Relaxed structures: In0.125Ga0.875N/In0.375Ga0.625N on In0.125Ga0.875N(0001)

Each layer is strained to the substrate's lattice, and an alloy is one quasirandom cell.

Bulk In0.375Ga0.625N, strained in its (0001) plane (10 Ga, 6 In and 16 N atoms), relaxed in r2SCAN+rVV10:
32
Lattice="6.454 0 0 -3.227 5.5893 0 0 0 10.9671" pbc="T T T"
N -0.021 3.834 0.617
N 1.72 0.889 0.742
N 4.727 0.897 0.8
N 3.224 3.708 0.874
In 0.009 1.879 1.447
Ga -1.605 4.674 1.416
Ga 1.589 4.664 1.411
Ga 3.214 1.845 1.514
N -1.695 4.724 3.362
N 1.696 4.711 3.376
N 0.012 1.755 3.546
N 3.216 1.85 3.478
Ga 4.843 0.925 4.127
Ga 3.24 3.739 4.065
Ga 1.611 0.909 4.166
In -0.009 3.749 4.163
N 3.33 3.687 6.023
N 1.61 0.911 6.147
N 4.852 1.015 6.075
N -0.078 3.678 6.247
Ga 3.243 1.873 6.721
Ga -0.01 1.859 6.822
Ga -1.618 4.636 6.828
In 1.653 4.652 6.884
N 3.23 1.888 8.637
N -0.011 1.964 8.787
N -1.548 4.594 8.773
N 1.537 4.599 8.979
In 1.635 0.935 9.57
In 4.808 0.966 9.644
Ga -0.028 3.729 9.566
In 3.254 3.69 9.699

A superlattice of the two layers (36 Ga, 12 In and 48 N atoms), relaxed in r2SCAN:
96
Lattice="6.454 0 0 -3.227 5.5893 0 0 0 32.2014" pbc="T T T"
N 4.718 0.855 0.549
N 1.719 0.857 0.557
N 3.22 3.716 0.585
N -0.007 3.824 0.797
In -0.01 1.793 1.302
Ga 3.221 1.847 1.275
Ga -1.649 4.669 1.306
Ga 1.635 4.67 1.305
N -1.728 4.726 3.248
N 1.72 4.727 3.247
N 3.223 1.861 3.28
N -0.004 1.753 3.412
Ga 3.223 3.733 3.944
Ga 1.615 0.924 3.99
Ga 4.831 0.924 3.991
In -0.004 3.761 3.976
N 3.225 3.723 5.918
N 1.619 0.922 5.955
N 4.831 0.921 5.955
N -0.002 3.726 6.102
Ga -0.002 1.844 6.621
Ga 3.225 1.866 6.582
Ga -1.632 4.656 6.621
Ga 1.629 4.656 6.621
N 3.227 1.872 8.533
N 0 1.854 8.586
N -1.629 4.656 8.564
N 1.63 4.656 8.564
Ga 1.633 0.926 9.184
Ga 4.822 0.925 9.183
Ga 0 3.742 9.179
Ga 3.227 3.719 9.211
N 1.715 0.886 11.117
N 4.743 0.886 11.115
N 0.002 3.836 11.132
N 3.229 3.719 11.166
In 0.001 1.855 11.847
Ga 3.23 1.859 11.818
Ga -1.618 4.67 11.794
Ga 1.623 4.671 11.794
N -1.707 4.713 13.743
N 1.716 4.715 13.743
N 3.233 1.873 13.797
N 0.003 1.768 13.968
Ga 1.646 0.915 14.48
Ga 4.817 0.914 14.488
Ga 3.231 3.737 14.461
In 0.005 3.785 14.543
N 1.739 0.863 16.418
N 4.733 0.863 16.431
N 3.233 3.718 16.464
N 0.01 3.831 16.66
In 0.013 1.8 17.165
Ga 3.232 1.85 17.154
Ga -1.632 4.678 17.172
Ga 1.649 4.675 17.187
N -1.712 4.739 19.11
N 1.736 4.732 19.138
N 3.231 1.861 19.158
N 0.02 1.753 19.272
Ga 3.253 3.734 19.812
In 0.001 3.758 19.837
Ga 1.625 0.924 19.886
Ga 4.851 0.944 19.86
N 4.851 1.027 21.811
N 3.333 3.685 21.77
N 1.618 0.922 21.874
N -0.077 3.685 21.943
Ga -0.005 1.873 22.537
Ga 3.244 1.875 22.463
Ga -1.609 4.643 22.544
In 1.647 4.658 22.597
N 3.227 1.886 24.381
N -0.008 1.972 24.513
N -1.543 4.603 24.499
N 1.532 4.606 24.701
In 1.629 0.938 25.307
Ga -0.028 3.733 25.292
In 4.815 0.972 25.369
In 3.253 3.701 25.408
N -0.03 3.832 27.319
N 1.703 0.891 27.459
N 4.725 0.901 27.499
N 3.217 3.713 27.553
Ga -1.618 4.667 28.111
Ga 1.582 4.662 28.09
In -0.005 1.886 28.172
Ga 3.208 1.858 28.19
N -1.711 4.707 30.067
N 1.686 4.701 30.054
N 3.213 1.867 30.153
N -0.009 1.763 30.294
Ga 1.629 0.906 30.818
Ga 4.804 0.903 30.805
Ga 3.214 3.738 30.78
In -0.01 3.774 30.887

A superlattice of the two layers (37 Ga, 11 In and 48 N atoms), relaxed in r2SCAN:
96
Lattice="6.454 0 0 -3.227 5.5893 0 0 0 32.2014" pbc="T T T"
N -0.022 1.723 0.553
N 3.215 1.859 0.597
N -1.746 4.706 0.566
N 1.69 4.702 0.754
Ga 1.59 0.921 1.264
Ga 4.831 0.937 1.314
In -0.052 3.692 1.306
Ga 3.223 3.714 1.318
N 1.605 0.931 3.254
N 4.84 0.945 3.284
N 3.234 3.719 3.278
N -0.01 3.72 3.433
Ga 3.22 1.863 3.917
Ga 1.626 4.664 3.933
Ga 0 1.848 3.974
Ga -1.632 4.666 3.953
N 0.002 1.856 5.936
N 3.224 1.871 5.87
N -1.628 4.663 5.901
N 1.628 4.66 5.889
Ga 1.635 0.927 6.532
Ga 4.819 0.925 6.523
Ga 3.225 3.723 6.546
Ga 0.002 3.75 6.52
N 1.72 0.887 8.464
N 4.741 0.886 8.458
N 3.23 3.721 8.513
N 0.005 3.842 8.475
Ga -1.614 4.673 9.148
Ga 1.623 4.675 9.148
In 0.002 1.857 9.176
Ga 3.232 1.857 9.173
N -1.697 4.717 11.104
N 1.714 4.72 11.105
N 3.236 1.865 11.162
N 0.007 1.767 11.289
Ga 1.633 0.923 11.846
Ga 3.235 3.737 11.805
Ga 4.839 0.923 11.854
In 0.01 3.765 11.902
N 1.642 0.925 13.808
N 4.835 0.924 13.822
N 3.237 3.72 13.791
N 0.013 3.729 14.031
Ga 0.015 1.817 14.477
Ga 3.234 1.862 14.483
Ga -1.638 4.677 14.498
Ga 1.661 4.673 14.512
N 0.021 1.733 16.412
N -1.708 4.726 16.425
N 3.232 1.858 16.466
N 1.735 4.717 16.452
Ga 1.611 0.924 17.145
Ga 4.865 0.942 17.115
In 0.002 3.715 17.098
Ga 3.255 3.727 17.119
N 1.613 0.928 19.141
N 4.865 1.035 19.073
N 3.334 3.684 19.066
N -0.073 3.677 19.209
Ga 3.249 1.872 19.738
Ga -0.001 1.873 19.826
Ga -1.604 4.643 19.813
In 1.644 4.664 19.866
N 3.238 1.88 21.66
N -0.004 1.969 21.801
N -1.536 4.598 21.773
N 1.543 4.602 21.975
In 1.638 0.933 22.583
Ga -0.019 3.735 22.571
In 4.821 0.963 22.658
In 3.261 3.696 22.695
N -0.02 3.837 24.605
N 1.714 0.887 24.732
N 4.731 0.895 24.79
N 3.223 3.712 24.853
In 0.007 1.885 25.438
Ga -1.606 4.672 25.403
Ga 1.587 4.662 25.4
Ga 3.212 1.848 25.485
N -1.699 4.717 27.364
N 1.683 4.703 27.382
N 0.003 1.758 27.548
N 3.208 1.851 27.453
Ga 1.613 0.912 28.143
Ga 4.824 0.927 28.106
Ga 3.233 3.727 28.055
In -0.022 3.745 28.191
N 3.32 3.662 30.026
N 1.618 0.918 30.13
N 4.819 1.026 30.06
N -0.098 3.67 30.304
Ga -0.018 1.816 30.799
Ga 3.229 1.864 30.782
Ga -1.658 4.658 30.82
In 1.66 4.669 30.851
